Relaxed structures from a DFT study of CH2CH(CH2)O adsorbed on Mo(111)

They can include metastable forms and reference structures, such as a clean host or a free molecule. Learned potentials proposed many of the starting structures, and made any amorphous part.

A slab (C3H5Mo84O), relaxed in rev-vdW-DF2 with the first 42 atoms held:
93
Lattice="11.7814 0 0 -5.8907 10.203 0 0 0 27.5" pbc="T T F"
Mo 9.257 0.486 6
Mo 1.683 1.943 6
Mo 5.891 3.401 6
Mo -1.683 4.859 6
Mo 2.525 6.316 6
Mo 6.732 7.774 6
Mo -0.841 9.231 6
Mo 6.732 0.972 6.909
Mo -0.841 2.429 6.909
Mo 3.366 3.887 6.909
Mo 7.574 5.344 6.909
Mo 0 6.802 6.909
Mo 4.208 8.26 6.909
Mo -3.366 9.717 6.909
Mo 0 0 7.818
Mo 4.208 1.458 7.818
Mo 8.415 2.915 7.818
Mo 0.842 4.373 7.818
Mo 5.049 5.83 7.818
Mo -2.525 7.288 7.818
Mo 1.683 8.745 7.818
Mo 9.257 0.486 8.727
Mo 1.683 1.943 8.727
Mo 5.891 3.401 8.727
Mo -1.683 4.859 8.727
Mo 2.525 6.316 8.727
Mo 6.732 7.774 8.727
Mo -0.841 9.231 8.727
Mo 6.732 0.972 9.636
Mo -0.841 2.429 9.636
Mo 3.366 3.887 9.636
Mo 7.574 5.344 9.636
Mo 0 6.802 9.636
Mo 4.208 8.26 9.636
Mo -3.366 9.717 9.636
Mo 0 0 10.545
Mo 4.208 1.458 10.545
Mo 8.415 2.915 10.545
Mo 0.842 4.373 10.545
Mo 5.049 5.83 10.545
Mo -2.525 7.288 10.545
Mo 1.683 8.745 10.545
Mo 9.254 0.488 11.467
Mo 1.679 1.943 11.464
Mo 5.893 3.401 11.463
Mo -1.679 4.861 11.464
Mo 2.526 6.312 11.465
Mo 6.731 7.777 11.47
Mo -0.84 9.232 11.464
Mo 6.729 0.967 12.385
Mo -0.849 2.429 12.4
Mo 3.364 3.872 12.396
Mo 7.573 5.337 12.396
Mo 0.003 6.802 12.395
Mo 4.201 8.255 12.402
Mo -3.366 9.717 12.401
Mo 11.776 -0.001 13.298
Mo 4.222 1.451 13.272
Mo 8.4 2.908 13.285
Mo 0.842 4.369 13.293
Mo 5.043 5.83 13.296
Mo -2.532 7.288 13.293
Mo 1.673 8.754 13.283
Mo 5.867 3.371 14.233
Mo -0.855 9.258 14.238
Mo 9.241 0.487 14.252
Mo 1.7 1.937 14.26
Mo -1.687 4.856 14.251
Mo 2.519 6.313 14.256
Mo 6.72 7.774 14.269
Mo -0.866 2.43 15.018
Mo 3.367 3.859 15.023
Mo 7.566 5.32 15.007
Mo 0.002 6.818 15.007
Mo 4.178 8.264 15.024
Mo -3.355 9.729 15.026
Mo 6.752 0.963 15.116
Mo 11.771 0.001 15.734
Mo 0.828 4.374 15.734
Mo 5.035 5.834 15.733
Mo -2.539 7.266 15.731
Mo 8.356 2.911 15.81
Mo 1.632 8.77 15.809
Mo 4.226 1.447 15.886
O 5.094 1.288 17.571
C 7.381 2.13 17.59
C 1.033 9.883 17.581
H 7.025 3.125 17.937
H 0.343 9.081 17.931
C 6.417 1.041 18.05
H 8.372 1.937 18.069
H 2.031 9.706 18.051
H 6.331 1.053 19.157

A slab (C3H5Mo84O), relaxed in rev-vdW-DF2 with the first 42 atoms held:
93
Lattice="11.7814 0 0 -5.8907 10.203 0 0 0 27.5" pbc="T T F"
Mo 9.257 0.486 6
Mo 1.683 1.943 6
Mo 5.891 3.401 6
Mo -1.683 4.859 6
Mo 2.525 6.316 6
Mo 6.732 7.774 6
Mo -0.841 9.231 6
Mo 6.732 0.972 6.909
Mo -0.841 2.429 6.909
Mo 3.366 3.887 6.909
Mo 7.574 5.344 6.909
Mo 0 6.802 6.909
Mo 4.208 8.26 6.909
Mo -3.366 9.717 6.909
Mo 0 0 7.818
Mo 4.208 1.458 7.818
Mo 8.415 2.915 7.818
Mo 0.842 4.373 7.818
Mo 5.049 5.83 7.818
Mo -2.525 7.288 7.818
Mo 1.683 8.745 7.818
Mo 9.257 0.486 8.727
Mo 1.683 1.943 8.727
Mo 5.891 3.401 8.727
Mo -1.683 4.859 8.727
Mo 2.525 6.316 8.727
Mo 6.732 7.774 8.727
Mo -0.841 9.231 8.727
Mo 6.732 0.972 9.636
Mo -0.841 2.429 9.636
Mo 3.366 3.887 9.636
Mo 7.574 5.344 9.636
Mo 0 6.802 9.636
Mo 4.208 8.26 9.636
Mo -3.366 9.717 9.636
Mo 0 0 10.545
Mo 4.208 1.458 10.545
Mo 8.415 2.915 10.545
Mo 0.842 4.373 10.545
Mo 5.049 5.83 10.545
Mo -2.525 7.288 10.545
Mo 1.683 8.745 10.545
Mo 9.254 0.488 11.467
Mo 1.679 1.943 11.464
Mo 5.893 3.401 11.463
Mo -1.679 4.861 11.464
Mo 2.526 6.312 11.464
Mo 6.731 7.777 11.47
Mo -0.84 9.232 11.464
Mo 6.729 0.967 12.385
Mo -0.849 2.428 12.4
Mo 3.364 3.872 12.396
Mo 7.573 5.337 12.396
Mo 0.003 6.802 12.395
Mo 4.201 8.255 12.402
Mo -3.366 9.717 12.402
Mo 4.222 1.451 13.272
Mo 8.4 2.907 13.284
Mo 0.842 4.368 13.293
Mo 5.043 5.829 13.296
Mo -2.532 7.288 13.293
Mo 1.673 8.754 13.283
Mo 5.886 10.202 13.298
Mo 5.867 3.37 14.234
Mo -0.855 9.258 14.238
Mo 9.242 0.486 14.252
Mo 1.7 1.936 14.26
Mo -1.686 4.855 14.25
Mo 2.519 6.312 14.256
Mo 6.72 7.773 14.27
Mo -0.866 2.43 15.018
Mo 3.367 3.859 15.023
Mo 7.567 5.318 15.006
Mo 0.002 6.817 15.007
Mo 4.178 8.263 15.024
Mo -3.355 9.728 15.026
Mo 6.753 0.962 15.116
Mo 11.771 0 15.734
Mo 0.829 4.373 15.734
Mo 5.035 5.834 15.733
Mo -2.539 7.265 15.731
Mo 8.357 2.91 15.809
Mo 1.632 8.768 15.809
Mo 4.227 1.446 15.886
O 5.097 1.281 17.57
C 7.386 2.12 17.589
C 1.034 9.873 17.584
H 7.035 3.116 17.941
H 0.343 9.071 17.933
C 6.419 1.032 18.05
H 8.379 1.92 18.062
H 2.032 9.696 18.055
H 6.334 1.047 19.157

A slab (C3H5Mo84O), relaxed in rev-vdW-DF2 with the first 42 atoms held:
93
Lattice="11.7814 0 0 -5.8907 10.203 0 0 0 27.5" pbc="T T F"
Mo 9.257 0.486 6
Mo 1.683 1.943 6
Mo 5.891 3.401 6
Mo -1.683 4.859 6
Mo 2.525 6.316 6
Mo 6.732 7.774 6
Mo -0.841 9.231 6
Mo 6.732 0.972 6.909
Mo -0.841 2.429 6.909
Mo 3.366 3.887 6.909
Mo 7.574 5.344 6.909
Mo 0 6.802 6.909
Mo 4.208 8.26 6.909
Mo -3.366 9.717 6.909
Mo 0 0 7.818
Mo 4.208 1.458 7.818
Mo 8.415 2.915 7.818
Mo 0.842 4.373 7.818
Mo 5.049 5.83 7.818
Mo -2.525 7.288 7.818
Mo 1.683 8.745 7.818
Mo 9.257 0.486 8.727
Mo 1.683 1.943 8.727
Mo 5.891 3.401 8.727
Mo -1.683 4.859 8.727
Mo 2.525 6.316 8.727
Mo 6.732 7.774 8.727
Mo -0.841 9.231 8.727
Mo 6.732 0.972 9.636
Mo -0.841 2.429 9.636
Mo 3.366 3.887 9.636
Mo 7.574 5.344 9.636
Mo 0 6.802 9.636
Mo 4.208 8.26 9.636
Mo -3.366 9.717 9.636
Mo 0 0 10.545
Mo 4.208 1.458 10.545
Mo 8.415 2.915 10.545
Mo 0.842 4.373 10.545
Mo 5.049 5.83 10.545
Mo -2.525 7.288 10.545
Mo 1.683 8.745 10.545
Mo 9.255 0.487 11.464
Mo 1.682 1.946 11.463
Mo 5.887 3.402 11.461
Mo -1.683 4.856 11.469
Mo 2.529 6.319 11.466
Mo 6.735 7.771 11.466
Mo -0.844 9.231 11.47
Mo 6.734 0.969 12.395
Mo -0.846 2.422 12.386
Mo 3.358 3.885 12.394
Mo 7.572 5.332 12.4
Mo -0.001 6.792 12.401
Mo 4.213 8.26 12.396
Mo -3.373 9.71 12.401
Mo 11.77 0.017 13.271
Mo 4.202 1.453 13.293
Mo 8.423 2.905 13.283
Mo 0.828 4.361 13.288
Mo 5.048 5.832 13.294
Mo -2.531 7.285 13.3
Mo 1.677 8.742 13.295
Mo 9.278 0.482 14.238
Mo 1.652 1.92 14.234
Mo 5.883 3.4 14.25
Mo -1.696 4.843 14.253
Mo 2.518 6.316 14.251
Mo 6.717 7.794 14.262
Mo -0.85 9.226 14.269
Mo 6.743 0.98 15.008
Mo 3.339 3.882 15.004
Mo 7.571 5.32 15.021
Mo -0.005 6.776 15.022
Mo 4.216 8.273 15.022
Mo -3.396 9.721 15.024
Mo -0.853 2.453 15.121
Mo 4.214 1.459 15.73
Mo 5.039 5.819 15.735
Mo -2.537 7.278 15.735
Mo 1.664 8.726 15.733
Mo 8.43 2.857 15.817
Mo 0.83 4.325 15.802
Mo 11.754 0.015 15.885
C 0.116 3.213 17.54
O -0.352 0.826 17.576
C 9.55 2.385 17.62
H 1.163 3.024 17.874
H 8.874 1.577 17.975
C -0.795 2.099 18.048
H -0.227 4.17 18.004
H 9.228 3.338 18.108
H -0.732 2.036 19.154

A slab (C3H5Mo84O), relaxed in rev-vdW-DF2 with the first 42 atoms held:
93
Lattice="11.7814 0 0 -5.8907 10.203 0 0 0 27.5" pbc="T T F"
Mo 9.257 0.486 6
Mo 1.683 1.943 6
Mo 5.891 3.401 6
Mo -1.683 4.859 6
Mo 2.525 6.316 6
Mo 6.732 7.774 6
Mo -0.841 9.231 6
Mo 6.732 0.972 6.909
Mo -0.841 2.429 6.909
Mo 3.366 3.887 6.909
Mo 7.574 5.344 6.909
Mo 0 6.802 6.909
Mo 4.208 8.26 6.909
Mo -3.366 9.717 6.909
Mo 0 0 7.818
Mo 4.208 1.458 7.818
Mo 8.415 2.915 7.818
Mo 0.842 4.373 7.818
Mo 5.049 5.83 7.818
Mo -2.525 7.288 7.818
Mo 1.683 8.745 7.818
Mo 9.257 0.486 8.727
Mo 1.683 1.943 8.727
Mo 5.891 3.401 8.727
Mo -1.683 4.859 8.727
Mo 2.525 6.316 8.727
Mo 6.732 7.774 8.727
Mo -0.841 9.231 8.727
Mo 6.732 0.972 9.636
Mo -0.841 2.429 9.636
Mo 3.366 3.887 9.636
Mo 7.574 5.344 9.636
Mo 0 6.802 9.636
Mo 4.208 8.26 9.636
Mo -3.366 9.717 9.636
Mo 0 0 10.545
Mo 4.208 1.458 10.545
Mo 8.415 2.915 10.545
Mo 0.842 4.373 10.545
Mo 5.049 5.83 10.545
Mo -2.525 7.288 10.545
Mo 1.683 8.745 10.545
Mo 9.253 0.482 11.46
Mo 1.681 1.948 11.462
Mo 5.886 3.4 11.463
Mo -1.679 4.858 11.465
Mo 2.527 6.317 11.47
Mo 6.734 7.77 11.465
Mo -0.844 9.233 11.471
Mo 6.733 0.969 12.397
Mo -0.854 2.413 12.366
Mo 3.358 3.887 12.397
Mo 7.57 5.33 12.398
Mo 0.001 6.79 12.398
Mo 4.212 8.26 12.393
Mo -3.374 9.71 12.401
Mo 11.765 0.016 13.267
Mo 4.204 1.452 13.297
Mo 8.429 2.902 13.271
Mo 0.821 4.355 13.303
Mo 5.051 5.829 13.295
Mo -2.531 7.287 13.298
Mo 1.673 8.743 13.298
Mo 9.259 0.496 14.239
Mo 1.654 1.924 14.222
Mo -1.708 4.827 14.225
Mo 5.897 3.394 14.26
Mo 2.52 6.311 14.261
Mo 6.724 7.785 14.263
Mo -0.86 9.226 14.272
Mo 6.747 0.986 15.023
Mo 3.343 3.887 15.013
Mo 7.577 5.311 15.022
Mo -0.001 6.778 15.019
Mo 4.215 8.279 15.018
Mo -3.405 9.725 15.027
Mo -0.844 2.43 15.116
Mo 4.202 1.453 15.735
Mo 5.046 5.829 15.736
Mo -2.542 7.282 15.734
Mo 1.665 8.726 15.736
Mo 0.86 4.401 15.809
Mo 8.416 2.858 15.86
Mo 5.834 10.198 15.856
O -0.209 3.146 16.988
C -0.476 0.905 17.788
C 9.389 2.574 17.786
C -0.902 2.351 17.998
H 0.543 0.736 18.208
H 9.078 3.559 18.206
H 10.611 0.204 18.29
H 8.79 1.789 18.288
H -0.556 2.751 18.973

A slab (C3H5Mo84O), relaxed in rev-vdW-DF2 with the first 42 atoms held:
93
Lattice="11.7814 0 0 -5.8907 10.203 0 0 0 27.5" pbc="T T F"
Mo 9.257 0.486 6
Mo 1.683 1.943 6
Mo 5.891 3.401 6
Mo -1.683 4.859 6
Mo 2.525 6.316 6
Mo 6.732 7.774 6
Mo -0.841 9.231 6
Mo 6.732 0.972 6.909
Mo -0.841 2.429 6.909
Mo 3.366 3.887 6.909
Mo 7.574 5.344 6.909
Mo 0 6.802 6.909
Mo 4.208 8.26 6.909
Mo -3.366 9.717 6.909
Mo 0 0 7.818
Mo 4.208 1.458 7.818
Mo 8.415 2.915 7.818
Mo 0.842 4.373 7.818
Mo 5.049 5.83 7.818
Mo -2.525 7.288 7.818
Mo 1.683 8.745 7.818
Mo 9.257 0.486 8.727
Mo 1.683 1.943 8.727
Mo 5.891 3.401 8.727
Mo -1.683 4.859 8.727
Mo 2.525 6.316 8.727
Mo 6.732 7.774 8.727
Mo -0.841 9.231 8.727
Mo 6.732 0.972 9.636
Mo -0.841 2.429 9.636
Mo 3.366 3.887 9.636
Mo 7.574 5.344 9.636
Mo 0 6.802 9.636
Mo 4.208 8.26 9.636
Mo -3.366 9.717 9.636
Mo 0 0 10.545
Mo 4.208 1.458 10.545
Mo 8.415 2.915 10.545
Mo 0.842 4.373 10.545
Mo 5.049 5.83 10.545
Mo -2.525 7.288 10.545
Mo 1.683 8.745 10.545
Mo 9.255 0.488 11.466
Mo 1.685 1.944 11.466
Mo 5.889 3.398 11.468
Mo -1.684 4.861 11.467
Mo 2.526 6.317 11.471
Mo 6.732 7.774 11.456
Mo -0.837 9.23 11.466
Mo 6.73 0.966 12.395
Mo -0.845 2.425 12.397
Mo 3.367 3.886 12.405
Mo 7.573 5.323 12.364
Mo -0.002 6.802 12.404
Mo 4.192 8.265 12.395
Mo -3.351 9.723 12.37
Mo -0.004 0.007 13.294
Mo 4.187 1.439 13.3
Mo 8.403 2.932 13.299
Mo 0.835 4.373 13.303
Mo 5.042 5.825 13.297
Mo -2.525 7.287 13.3
Mo 1.697 8.736 13.305
Mo 6.734 7.775 14.102
Mo 9.253 0.488 14.28
Mo 1.668 1.929 14.271
Mo 5.875 3.403 14.286
Mo -1.696 4.874 14.274
Mo 2.555 6.318 14.285
Mo -0.852 9.228 14.284
Mo 6.724 0.968 15.019
Mo -0.859 2.439 15.03
Mo 3.353 3.866 15.036
Mo -0.004 6.805 15.038
Mo 7.572 5.365 15.075
Mo 4.226 8.27 15.097
Mo -3.408 9.686 15.086
Mo 0.827 4.378 15.746
Mo -0.009 0.043 15.764
Mo 4.222 1.471 15.751
Mo 8.417 2.866 15.751
Mo 5.045 5.827 15.776
Mo -2.57 7.263 15.773
Mo 1.643 8.755 15.756
O 5.32 7.561 16.918
C 7.508 6.482 17.239
C -4.46 9.046 17.208
H 7.023 5.567 17.646
C 6.627 7.708 17.554
H -3.491 9.083 17.747
H -5 9.866 17.768
H -3.364 6.524 17.895
H 6.39 7.713 18.638
